Relaxed structures from a DFT study of interstitial H in amorphous In-Ga-Zn oxide (In:Ga:Zn = 3:2:1)

They can include metastable forms and reference structures, such as a clean host or a free molecule. Learned potentials proposed many of the starting structures, and made any amorphous part.

A periodic cell (Ga24HIn36O102Zn12, charge +1), relaxed in r2SCAN:
175
Lattice="12.9878 0 0 0 12.9878 0 0 0 12.9878" pbc="T T T"
O 10.212 11.467 0.091
O 0.689 11.777 0.099
In 0.272 4.4 0.172
O 8.982 9.203 0.429
Ga 10.326 0.317 0.458
H 3.921 8.611 0.611
O 0.672 2.419 0.809
O 12.299 9.478 0.778
In 2.732 11.945 0.819
O 2.878 5.797 0.947
Ga 0.391 8.043 0.988
O 5.485 0.591 1.145
Ga 4.205 4.476 1.063
In 7.425 1.441 1.211
O 10.55 6.762 1.338
O 5.606 5.602 1.4
O 6.526 8.131 1.363
O 7.503 3.568 1.466
O 11.587 4.017 1.545
O 0.123 6.23 1.474
In 8.617 7.52 1.631
In 6.007 10.215 1.649
Ga 12.517 11.204 1.563
O 9.59 1.464 1.802
Zn 9.369 10.529 1.801
O 11.74 12.962 1.885
O 3.942 10.687 1.959
O 7.669 11.353 2.167
In 11.877 2.11 2.265
In 2.082 2.444 2.316
Ga 11.523 5.633 2.4
O 1.589 8.319 2.36
O 4.046 3.216 2.455
O 2.805 0.419 2.57
In 1.947 6.322 2.831
O 10.971 10.632 2.816
O 0.906 10.973 2.839
In 5.605 7.121 3.041
In 4.846 0.72 3.113
O 1.517 4.318 3.137
Ga 7.336 4.436 3.063
O 7.65 6.253 3.162
O 8.91 8.454 3.494
O 6.961 1.236 3.572
O 0.544 1.711 3.584
O 5.384 9.254 3.616
Zn 9.114 1.717 3.675
Zn 10.879 12.338 3.721
Ga 3.868 10.472 3.834
O 3.855 6.362 3.893
Ga 0.898 9.325 3.855
O 12.364 8.133 3.97
In 1.335 12.715 4.008
Zn 4.079 4.352 4.103
In 7.438 12.049 4.114
O 8.546 3.532 4.155
O 11.064 5.507 4.189
O 5.347 11.874 4.15
O 10.986 2.468 4.252
In 10.653 9.167 4.338
O 6.001 4.313 4.384
O 9.247 12.961 4.543
O 2.687 9.146 4.615
Ga 8.273 7.211 4.798
Ga 10.15 4.035 4.915
O 12.4 12.64 4.888
Zn 1.186 4.396 5.021
O 2.945 11.715 4.996
O 4.655 1.419 5.111
O 1.24 6.379 5.05
O 6.425 7.546 5.302
In 6.598 2.497 5.438
Zn 12.302 6.766 5.353
Ga 6.124 9.386 5.369
O 7.614 10.42 5.44
In 12.451 1.719 5.601
O 2.982 3.715 5.611
O 0.344 10.113 5.552
O 10.53 10.727 5.695
In 2.95 7.362 5.764
O 1.538 0.953 5.939
Ga 3.106 1.901 5.918
O 8.195 5.689 5.94
O 9.473 8.028 6.053
Zn 4.643 12.211 6.184
O 0.041 3.647 6.31
Ga 12.126 11.387 6.271
Zn 9.249 0.259 6.491
In 6.148 5.672 6.489
O 4.893 10.146 6.475
O 8.255 1.935 6.601
In 2.09 10.516 6.583
O 10.292 3.816 6.77
O 11.116 0.616 6.905
O 4.098 6.054 6.874
In 9.036 9.886 6.972
O 5.741 3.607 7.066
O 11.511 6.33 7.068
O 5.879 0.066 7.446
Ga 11.887 4.568 7.403
O 2.58 8.676 7.41
In 9.41 6.285 7.528
In 3.652 4.161 7.664
O 3.307 1.913 7.776
O 0.229 11.686 7.751
O 8.803 11.89 7.818
O 3.09 11.929 7.866
In 1.62 0.436 8.033
Ga 8.915 2.953 8.005
Zn 4.369 9.619 8.221
O 0.041 1.775 8.423
O 7.382 9.575 8.4
O 10.655 9.997 8.41
O 8.587 4.648 8.649
Ga 11.366 0.94 8.669
In 5.274 1.675 8.688
O 6.182 6.234 8.651
In 6.802 11.661 8.674
O 2.067 4.229 9.078
O 7.269 2.337 9.233
O 12.136 4.415 9.222
O 9.361 7.525 9.191
Zn 1.796 8.462 9.198
O 10.089 2.106 9.345
Ga 0.582 3.238 9.389
O 0.201 7.429 9.413
Ga 9.758 11.371 9.42
O 4.718 3.673 9.523
In 11.363 8.391 9.528
In 6.744 4.409 9.613
O 5.069 10.883 9.641
O 3.912 8.456 9.728
Ga 12.978 11.363 9.653
O 11.287 12.422 9.717
Ga 5.084 7.065 9.814
Ga 8.031 8.619 9.843
O 1.634 10.309 9.824
In 3.207 11.978 10.179
O 1.166 12.877 10.175
O 8.111 12.365 10.267
O 4.533 0.668 10.382
Zn 12.889 5.907 10.494
O 9.104 9.98 10.704
O 12.221 10.055 10.802
In 8.122 1.447 10.928
In 3.207 4.284 10.863
O 6.479 8.04 10.869
O 0.281 2.804 11.143
O 4.06 6.194 11.141
In 11.03 3.05 11.156
In 4.876 9.677 11.379
O 10.968 7.613 11.521
O 6.49 4.998 11.59
O 9.043 3.249 11.701
O 1.464 5.394 11.676
Zn 1.199 10.029 11.79
O 11.568 5.003 11.875
O 3.201 10.825 12
In 0.633 0.885 12.149
O 6.641 2.274 12.249
In 8.162 11.271 12.194
O 11.436 1.273 12.308
In 4.666 1.466 12.343
In 10.782 9.544 12.312
Ga 2.702 6.825 12.364
O 1.407 8.143 12.417
Ga 10.308 6.23 12.524
O 2.728 0.667 12.623
O 3.795 3.395 12.618
O 6.249 10.651 12.607
O 8.491 0.329 12.725
Ga 7.705 4.103 12.672
In 6.219 6.778 12.686
O 4.219 8.121 12.814
O 8.471 6.003 12.921

A periodic cell (Ga24HIn36O102Zn12, charge +1), relaxed in HSE06:
175
Lattice="12.9878 0 0 0 12.9878 0 0 0 12.9878" pbc="T T T"
In 0.261 4.39 0.141
O 10.159 11.467 0.086
O 0.71 11.784 0.136
Ga 10.305 0.311 0.464
O 9.013 9.16 0.455
H 3.93 8.611 0.586
O 0.696 2.43 0.803
O 12.303 9.484 0.785
In 2.753 11.963 0.811
O 2.868 5.809 0.939
Ga 4.195 4.493 1.045
Ga 0.389 8.041 0.999
O 5.488 0.634 1.157
In 7.421 1.464 1.197
O 10.533 6.707 1.343
O 5.588 5.626 1.359
O 6.537 8.125 1.362
O 7.496 3.582 1.461
O 11.601 3.978 1.52
O 0.116 6.219 1.457
In 8.624 7.498 1.648
In 6.019 10.195 1.638
Ga 12.526 11.201 1.589
O 9.55 1.436 1.798
Zn 9.36 10.522 1.79
O 3.963 10.711 1.946
O 11.72 12.95 1.892
In 11.9 2.085 2.249
O 7.658 11.329 2.178
In 2.084 2.444 2.32
O 4.021 3.247 2.434
Ga 11.536 5.587 2.377
O 1.562 8.292 2.391
O 2.823 0.426 2.584
In 1.945 6.299 2.823
O 10.953 10.629 2.826
O 0.89 10.965 2.879
In 5.6 7.113 3.017
In 4.861 0.699 3.122
O 1.499 4.31 3.137
Ga 7.358 4.425 3.075
O 7.621 6.249 3.168
O 8.913 8.42 3.505
O 6.961 1.23 3.598
O 0.552 1.679 3.567
O 5.386 9.251 3.598
Zn 9.109 1.708 3.673
Ga 3.88 10.471 3.813
Zn 10.894 12.322 3.756
O 3.859 6.356 3.868
Ga 0.903 9.317 3.88
O 12.354 8.168 4.02
In 1.349 12.709 4.016
O 8.591 3.545 4.138
Zn 4.096 4.348 4.101
In 7.453 12.043 4.104
O 11.006 2.435 4.223
O 11.116 5.468 4.167
O 5.369 11.867 4.153
In 10.628 9.165 4.338
O 6.016 4.27 4.37
O 2.711 9.14 4.611
O 9.248 12.95 4.551
Ga 8.24 7.219 4.817
Ga 10.201 4.006 4.892
O 12.421 12.619 4.921
Zn 1.204 4.393 5.029
O 1.253 6.376 5.045
O 2.967 11.713 4.974
O 4.658 1.397 5.118
Zn 12.308 6.755 5.344
O 6.399 7.559 5.303
Ga 6.119 9.397 5.352
O 7.613 10.422 5.435
In 6.584 2.492 5.453
In 12.459 1.704 5.588
O 2.991 3.695 5.609
O 0.413 10.101 5.599
O 10.568 10.698 5.716
In 2.955 7.348 5.751
O 1.546 0.95 5.936
Ga 3.115 1.89 5.927
O 8.158 5.718 5.965
O 9.443 8.041 6.064
Zn 4.688 12.223 6.16
O 0.018 3.635 6.28
Ga 12.173 11.336 6.279
Zn 9.25 0.279 6.496
In 6.135 5.683 6.508
O 4.891 10.154 6.467
O 8.234 1.948 6.612
In 2.185 10.494 6.552
O 10.286 3.825 6.75
O 4.085 6.026 6.842
O 11.093 0.715 6.902
O 11.491 6.315 7.046
In 9.035 9.898 6.974
O 5.73 3.623 7.053
Ga 11.883 4.562 7.384
O 2.612 8.659 7.4
O 5.867 0.066 7.482
In 9.406 6.296 7.525
In 3.66 4.146 7.661
O 3.313 1.897 7.778
O 0.185 11.722 7.785
O 8.804 11.892 7.815
O 3.064 11.916 7.877
In 1.605 0.418 8.024
Ga 8.93 2.97 7.993
Zn 4.412 9.622 8.231
O 0.062 1.766 8.441
O 7.384 9.594 8.408
O 10.631 9.993 8.43
O 8.574 4.655 8.632
Ga 11.371 0.96 8.664
In 5.256 1.665 8.719
O 6.146 6.228 8.654
In 6.811 11.668 8.681
O 2.082 4.194 9.083
O 7.249 2.342 9.242
O 12.173 4.432 9.19
O 9.357 7.531 9.189
Zn 1.776 8.489 9.165
O 10.107 2.141 9.346
Ga 0.579 3.232 9.398
O 0.175 7.46 9.416
Ga 9.756 11.381 9.417
O 4.718 3.671 9.514
In 6.736 4.41 9.594
In 11.346 8.411 9.554
O 5.077 10.902 9.649
O 3.938 8.475 9.732
Ga 12.963 11.383 9.671
O 11.266 12.446 9.716
Ga 5.087 7.073 9.835
Ga 8.037 8.633 9.843
O 1.614 10.314 9.844
In 3.199 11.975 10.171
O 1.167 12.877 10.198
O 8.098 12.387 10.257
O 4.507 0.673 10.404
Zn 12.895 5.902 10.462
O 9.088 10 10.712
In 3.215 4.297 10.848
O 12.195 10.08 10.818
In 8.092 1.464 10.928
O 6.489 8.039 10.869
O 0.243 2.798 11.146
O 4.031 6.201 11.123
In 11.012 3.028 11.189
In 4.877 9.691 11.375
O 10.947 7.628 11.531
O 6.505 5.017 11.564
O 9.03 3.238 11.712
O 1.454 5.39 11.667
Zn 1.198 10.036 11.802
O 11.546 4.995 11.86
O 3.216 10.849 11.994
In 0.641 0.891 12.159
O 6.624 2.286 12.249
In 8.147 11.304 12.167
O 11.441 1.267 12.344
In 10.774 9.551 12.331
In 4.654 1.485 12.352
Ga 2.697 6.828 12.361
O 1.416 8.153 12.443
Ga 10.301 6.233 12.518
O 3.804 3.415 12.593
O 6.269 10.63 12.603
O 8.474 0.345 12.706
O 2.725 0.691 12.653
Ga 7.691 4.109 12.664
In 6.259 6.788 12.678
O 4.228 8.129 12.791
O 8.462 6.01 12.916

A periodic cell (Ga24HIn36O102Zn12, charge -1), relaxed in r2SCAN:
175
Lattice="12.9878 0 0 0 12.9878 0 0 0 12.9878" pbc="T T T"
O 8.469 5.991 0.007
In 0.148 4.341 0.122
O 10.211 11.459 0.051
O 0.727 11.794 0.075
Ga 10.342 0.313 0.402
O 9.014 9.178 0.431
O 12.396 9.492 0.68
O 0.621 2.403 0.85
Ga 0.352 7.89 0.845
In 2.766 11.991 0.813
O 5.464 0.561 1.121
Ga 4.322 4.448 1.114
O 3.16 5.923 1.076
In 7.413 1.389 1.183
O 10.629 6.77 1.336
O 7.585 3.495 1.449
O 5.792 5.478 1.546
O 6.645 8.1 1.482
Ga 12.546 11.179 1.524
O 11.498 3.961 1.592
In 5.949 10.123 1.582
O 0.217 6.021 1.663
In 8.699 7.507 1.685
O 9.594 1.38 1.802
Zn 9.338 10.532 1.782
O 11.765 12.935 1.837
O 3.966 10.79 1.991
O 7.617 11.305 2.147
In 11.847 2.069 2.275
In 2.106 2.431 2.272
O 1.472 8.286 2.283
O 4.143 3.082 2.414
Ga 11.525 5.583 2.425
O 2.788 0.42 2.596
In 1.993 6.346 2.847
O 10.972 10.606 2.769
O 0.9 10.979 2.832
Ga 7.225 4.459 2.974
In 4.838 0.743 3.1
In 5.625 7.115 3.073
O 7.734 6.226 3.207
O 1.918 4.285 3.292
O 6.946 1.215 3.542
O 8.907 8.489 3.516
O 0.537 1.747 3.589
Zn 9.059 1.71 3.647
O 5.359 9.27 3.619
Zn 10.865 12.318 3.669
Ga 0.876 9.307 3.803
Ga 3.857 10.487 3.836
O 3.876 6.407 3.955
O 12.354 8.113 4.015
In 1.322 12.719 4.011
O 8.443 3.516 4.133
Zn 3.971 4.319 4.072
In 7.419 12.026 4.08
O 11.006 5.492 4.206
O 5.332 11.905 4.202
O 10.924 2.45 4.252
In 10.661 9.171 4.332
O 5.921 4.332 4.357
O 9.236 12.941 4.51
O 2.654 9.135 4.553
Ga 8.289 7.192 4.803
Ga 10.057 4.019 4.881
O 12.374 12.644 4.859
O 2.925 11.714 5.005
O 4.636 1.443 5.114
Zn 1.224 4.405 5.094
O 1.226 6.373 5.065
O 6.435 7.554 5.292
In 6.579 2.539 5.406
Zn 12.275 6.732 5.377
Ga 6.126 9.393 5.351
O 7.615 10.422 5.44
O 0.333 10.136 5.52
In 12.432 1.717 5.571
O 2.989 3.726 5.727
O 10.52 10.736 5.679
In 2.943 7.38 5.76
O 8.147 5.669 5.95
O 1.524 0.957 5.953
Ga 3.1 1.907 5.959
O 9.511 7.991 6.028
Zn 4.647 12.22 6.172
O 12.972 3.639 6.281
Ga 12.117 11.394 6.262
Zn 9.259 0.243 6.457
In 6.1 5.673 6.48
O 4.878 10.136 6.451
O 8.21 1.893 6.58
In 2.062 10.539 6.585
O 10.197 3.816 6.734
O 11.129 0.609 6.903
O 4.073 6.089 6.917
In 9.047 9.845 6.958
O 5.726 3.611 7.074
O 11.517 6.28 7.109
Ga 11.808 4.489 7.411
O 2.564 8.702 7.383
O 5.852 0.056 7.467
In 9.397 6.196 7.508
In 3.64 4.191 7.732
O 0.236 11.669 7.747
O 3.283 1.904 7.817
O 8.828 11.875 7.796
O 3.075 11.942 7.87
Ga 8.839 2.909 7.999
In 1.599 0.456 8.067
Zn 4.43 9.619 8.206
O 7.379 9.582 8.353
O 10.694 9.978 8.367
O 0.042 1.786 8.492
O 6.178 6.199 8.643
Ga 11.367 0.941 8.673
In 5.237 1.669 8.702
O 8.567 4.602 8.678
In 6.821 11.659 8.66
O 9.348 7.571 9.018
O 2.021 4.279 9.104
O 7.214 2.33 9.221
O 11.901 4.194 9.202
Zn 1.871 8.492 9.196
O 9.983 2.002 9.315
Ga 0.518 3.333 9.437
Ga 9.789 11.35 9.38
O 0.264 7.475 9.49
In 11.348 8.318 9.469
O 4.673 3.67 9.573
In 6.71 4.398 9.648
O 5.097 10.875 9.647
O 3.958 8.462 9.681
Ga 0 11.333 9.664
O 11.306 12.4 9.702
Ga 5.138 7.072 9.833
Ga 8.063 8.623 9.796
O 1.662 10.319 9.86
In 3.23 11.956 10.148
O 8.1 12.377 10.24
O 1.165 12.862 10.194
O 4.504 0.666 10.398
O 9.108 10.008 10.645
O 6.583 8.023 10.8
O 12.221 9.998 10.77
In 8.119 1.439 10.895
In 3.135 4.346 10.921
In 10.979 3.12 11.03
O 4.046 6.209 11.08
O 0.304 2.856 11.193
Zn 0.395 6.76 11.215
O 10.592 7.647 11.382
In 4.894 9.655 11.403
O 8.995 3.256 11.628
O 6.493 5.023 11.63
O 11.45 4.944 11.948
O 1.548 5.38 11.911
Zn 1.268 10.078 11.852
O 3.256 10.886 12.005
In 0.616 0.911 12.133
O 11.413 1.295 12.233
O 6.629 2.257 12.229
In 8.18 11.273 12.153
In 4.649 1.497 12.342
In 10.796 9.518 12.295
O 1.684 8.179 12.379
Ga 10.293 6.239 12.512
O 3.842 3.443 12.642
Ga 3.125 7.029 12.56
H 12.496 7.142 12.603
O 6.291 10.656 12.585
O 8.5 0.329 12.691
O 2.7 0.764 12.695
Ga 7.709 4.086 12.675
In 6.343 6.837 12.719
O 4.618 8.123 12.813

A periodic cell (Ga24HIn36O102Zn12, charge -1), relaxed in HSE06:
175
Lattice="12.9878 0 0 0 12.9878 0 0 0 12.9878" pbc="T T T"
O 8.468 6 0
O 10.156 11.461 0.045
In 0.139 4.326 0.109
O 0.751 11.804 0.112
Ga 10.319 0.312 0.404
O 9.058 9.132 0.457
O 12.402 9.505 0.679
O 0.645 2.404 0.85
Ga 0.347 7.887 0.849
In 2.792 12.01 0.805
O 3.115 5.93 1.049
O 5.473 0.611 1.13
Ga 4.302 4.474 1.081
In 7.412 1.423 1.16
O 10.614 6.723 1.349
O 7.56 3.522 1.442
O 5.753 5.533 1.466
O 6.658 8.102 1.484
Ga 12.556 11.177 1.547
O 11.515 3.917 1.586
O 0.211 6.001 1.649
In 5.962 10.11 1.576
In 8.701 7.483 1.696
O 9.548 1.359 1.793
Zn 9.33 10.526 1.762
O 11.739 12.923 1.847
O 3.985 10.805 1.978
O 7.61 11.279 2.162
In 11.875 2.038 2.264
In 2.109 2.427 2.284
O 1.444 8.257 2.305
O 4.114 3.122 2.381
Ga 11.535 5.54 2.408
O 2.809 0.424 2.607
In 1.981 6.319 2.837
O 10.955 10.599 2.777
O 0.883 10.969 2.87
Ga 7.272 4.432 3.008
In 5.623 7.101 3.047
In 4.856 0.727 3.106
O 7.697 6.217 3.211
O 1.892 4.273 3.298
O 8.91 8.443 3.526
O 6.946 1.214 3.569
O 0.548 1.705 3.578
Zn 9.059 1.691 3.644
O 5.356 9.263 3.604
Zn 10.881 12.292 3.711
Ga 0.881 9.293 3.825
Ga 3.865 10.481 3.816
O 3.877 6.396 3.923
In 1.339 12.708 4.02
O 8.497 3.516 4.129
Zn 3.979 4.315 4.061
O 12.346 8.137 4.062
In 7.43 12.022 4.07
O 10.95 2.407 4.23
O 11.054 5.45 4.192
O 5.351 11.9 4.196
O 5.936 4.278 4.326
In 10.639 9.161 4.323
O 2.673 9.124 4.543
O 9.236 12.924 4.52
Ga 8.255 7.194 4.819
Ga 10.118 3.98 4.867
O 12.399 12.618 4.894
O 2.944 11.704 4.992
O 4.635 1.426 5.115
Zn 1.235 4.404 5.112
O 1.237 6.371 5.064
O 6.41 7.561 5.291
Ga 6.12 9.399 5.332
In 6.561 2.531 5.419
Zn 12.279 6.716 5.376
O 7.615 10.419 5.428
In 12.447 1.697 5.565
O 0.393 10.112 5.561
O 2.995 3.708 5.724
In 2.947 7.371 5.743
O 10.555 10.704 5.688
O 1.534 0.951 5.955
Ga 3.109 1.897 5.968
O 8.111 5.696 5.977
O 9.48 7.999 6.04
Zn 4.688 12.222 6.154
O 12.948 3.626 6.262
Ga 12.159 11.336 6.268
O 4.887 10.144 6.449
Zn 9.261 0.264 6.463
In 6.089 5.692 6.51
O 8.182 1.9 6.591
In 2.128 10.528 6.574
O 10.189 3.808 6.72
O 11.109 0.693 6.899
O 4.059 6.07 6.887
In 9.044 9.856 6.95
O 5.713 3.634 7.056
O 11.496 6.254 7.096
Ga 11.795 4.469 7.409
O 2.595 8.693 7.375
O 5.84 0.057 7.497
In 9.392 6.212 7.508
In 3.642 4.182 7.724
O 3.29 1.891 7.818
O 0.216 11.682 7.768
O 8.832 11.874 7.791
O 3.053 11.933 7.888
Ga 8.84 2.922 7.988
In 1.59 0.444 8.063
Zn 4.462 9.626 8.216
O 7.386 9.6 8.356
O 10.676 9.966 8.371
O 0.057 1.776 8.505
Ga 11.366 0.963 8.667
In 5.22 1.664 8.73
O 8.547 4.612 8.654
O 6.14 6.204 8.652
In 6.831 11.669 8.661
O 9.349 7.568 9.034
O 2.027 4.251 9.099
O 7.19 2.345 9.224
O 11.905 4.179 9.194
Zn 1.866 8.518 9.176
O 9.98 2.023 9.317
Ga 0.516 3.326 9.448
Ga 9.797 11.35 9.367
O 0.25 7.512 9.5
In 11.338 8.338 9.493
O 4.665 3.683 9.56
In 6.699 4.407 9.63
O 3.977 8.482 9.694
O 5.105 10.897 9.653
Ga 12.98 11.35 9.675
O 11.292 12.419 9.686
Ga 8.07 8.637 9.792
Ga 5.142 7.09 9.865
O 1.648 10.326 9.884
In 3.223 11.96 10.149
O 8.083 12.408 10.224
O 1.166 12.862 10.21
O 4.484 0.674 10.415
O 9.094 10.033 10.643
O 6.594 8.033 10.8
O 12.19 10.028 10.775
In 8.101 1.466 10.886
In 3.135 4.378 10.906
In 10.971 3.108 11.047
O 4.03 6.234 11.097
O 0.259 2.828 11.19
Zn 0.408 6.76 11.211
O 10.606 7.66 11.395
In 4.91 9.684 11.399
O 8.992 3.255 11.637
O 6.517 5.052 11.596
O 1.503 5.332 11.87
Zn 1.276 10.088 11.867
O 11.429 4.931 11.959
O 3.272 10.903 12.002
In 0.622 0.912 12.144
In 8.166 11.319 12.114
O 6.619 2.275 12.222
O 11.415 1.285 12.262
In 4.643 1.523 12.345
In 10.793 9.528 12.309
O 1.687 8.181 12.396
Ga 10.294 6.247 12.513
O 3.851 3.465 12.604
Ga 3.154 7.079 12.58
H 12.485 7.15 12.612
O 6.317 10.65 12.587
O 8.486 0.354 12.666
O 2.706 0.775 12.705
Ga 7.706 4.111 12.664
In 6.357 6.85 12.718
O 4.646 8.156 12.804

A periodic cell (Ga24HIn36O102Zn12, charge +1), relaxed in r2SCAN:
175
Lattice="12.9878 0 0 0 12.9878 0 0 0 12.9878" pbc="T T T"
O 10.303 11.436 0.124
O 0.558 11.804 0.064
In 0.329 4.42 0.162
O 9.026 9.185 0.421
Ga 10.333 0.301 0.476
H 6.652 8.9 0.742
O 0.667 2.449 0.808
O 12.33 9.453 0.784
O 2.894 5.7 0.942
In 2.509 11.89 0.89
Ga 0.424 8.021 0.99
Ga 4.238 4.391 1.082
O 5.495 0.352 1.169
In 7.444 1.423 1.21
O 6.669 8.016 1.176
O 10.69 6.831 1.315
O 7.493 3.565 1.451
O 5.601 5.568 1.456
O 0.204 6.192 1.533
Ga 12.428 11.209 1.548
O 11.62 4.05 1.558
In 8.711 7.449 1.596
In 5.754 11.215 1.633
O 9.597 1.516 1.784
Zn 9.348 10.473 1.836
O 11.71 0.003 1.919
O 3.766 10.693 1.97
O 7.772 11.516 2.137
In 11.854 2.133 2.27
In 2.082 2.418 2.296
O 4.154 3.036 2.422
Ga 11.559 5.655 2.419
O 1.584 8.335 2.375
O 2.794 0.44 2.635
In 2.012 6.351 2.825
O 10.966 10.638 2.833
O 0.898 11.027 2.786
In 5.564 7.243 2.948
Ga 7.252 4.477 3.029
In 4.817 0.9 3.14
O 7.594 6.302 3.129
O 1.903 4.303 3.253
O 8.954 8.444 3.446
O 6.949 1.302 3.528
O 0.531 1.774 3.594
O 5.355 9.259 3.632
Zn 9.108 1.77 3.656
Zn 10.85 12.359 3.723
Ga 0.876 9.364 3.829
Ga 3.847 10.442 3.82
O 5.396 11.884 3.766
O 3.889 6.421 3.898
O 12.37 8.152 3.995
In 1.347 12.723 4.049
O 8.495 3.578 4.14
Zn 4.004 4.359 4.055
In 7.455 12.096 4.123
O 11.046 5.536 4.189
O 10.956 2.515 4.26
O 5.938 4.315 4.364
In 10.661 9.18 4.371
O 9.241 0.039 4.562
O 2.639 9.168 4.632
Ga 8.272 7.236 4.769
Ga 10.097 4.08 4.92
O 12.391 12.696 4.86
O 1.249 6.363 5.036
O 3.03 11.719 5.024
Zn 1.269 4.391 5.078
O 4.723 1.334 5.215
O 6.463 7.577 5.338
In 6.628 2.553 5.443
Zn 12.316 6.764 5.351
Ga 6.118 9.401 5.358
O 7.601 10.459 5.42
O 0.317 10.228 5.488
In 12.442 1.748 5.589
O 3.047 3.677 5.677
O 10.512 10.773 5.693
In 2.959 7.364 5.753
O 1.561 0.942 5.947
O 8.226 5.691 5.895
Ga 3.15 1.867 5.961
O 9.471 8.058 6.03
O 0.047 3.659 6.298
Ga 12.089 11.487 6.281
Zn 4.546 12.199 6.383
Zn 9.235 0.253 6.523
In 6.15 5.699 6.453
O 4.933 10.175 6.513
O 8.262 1.938 6.616
In 2.052 10.499 6.563
O 10.295 3.818 6.767
O 11.14 0.53 6.904
O 4.098 6.062 6.882
In 9.026 9.906 6.967
O 5.799 3.649 7.081
O 11.505 6.338 7.059
Ga 11.889 4.579 7.393
O 2.58 8.678 7.384
O 5.882 0.009 7.548
In 9.4 6.278 7.513
In 3.714 4.152 7.689
O 3.334 1.857 7.816
O 0.246 11.675 7.751
O 3.09 11.876 7.882
O 8.795 11.89 7.858
Ga 8.932 2.942 8.025
In 1.638 0.418 8.057
Zn 4.36 9.609 8.248
O 0.045 1.754 8.388
O 7.403 9.548 8.396
O 10.662 9.986 8.4
O 6.208 6.201 8.619
Ga 11.381 0.907 8.666
O 8.607 4.634 8.663
In 5.28 1.622 8.764
In 6.793 11.586 8.753
O 2.094 4.19 9.065
O 12.17 4.414 9.202
O 9.386 7.503 9.178
Zn 1.833 8.412 9.185
O 10.131 2.1 9.325
O 7.286 2.3 9.271
Ga 0.593 3.215 9.356
O 0.223 7.409 9.366
Ga 9.768 11.339 9.436
O 4.742 3.61 9.545
In 11.384 8.365 9.492
In 6.753 4.385 9.608
O 3.871 8.398 9.706
Ga 0.005 11.344 9.652
O 11.297 12.399 9.729
Ga 5.099 7.062 9.751
Ga 8.039 8.574 9.839
O 1.651 10.275 9.809
O 5.071 10.787 9.759
In 3.199 11.885 10.2
O 1.179 12.851 10.176
O 8.1 12.298 10.326
O 4.467 0.601 10.413
Zn 12.98 5.887 10.461
O 9.131 9.936 10.709
O 6.502 7.993 10.813
O 12.252 10.021 10.783
In 3.201 4.235 10.871
In 8.075 1.377 10.98
O 0.298 2.763 11.107
O 4.135 6.092 11.067
In 11.047 3.015 11.15
O 11.039 7.598 11.494
In 4.797 9.566 11.533
O 6.602 4.911 11.623
O 9.059 3.138 11.745
O 1.517 5.388 11.664
Zn 1.202 9.936 11.758
O 11.64 4.96 11.855
In 0.61 0.876 12.138
O 3.144 10.809 12.055
In 8.211 11.174 12.246
O 11.438 1.263 12.32
O 6.571 2.085 12.299
In 10.832 9.519 12.305
In 4.608 1.367 12.37
Ga 2.84 6.863 12.409
O 1.423 8.078 12.413
Ga 10.443 6.217 12.516
O 3.818 3.336 12.622
In 5.991 6.655 12.58
O 2.672 0.65 12.746
Ga 7.89 4.177 12.724
O 8.51 0.246 12.764
O 4.332 7.972 12.803
O 6.317 10.448 12.761
O 8.657 5.92 12.945
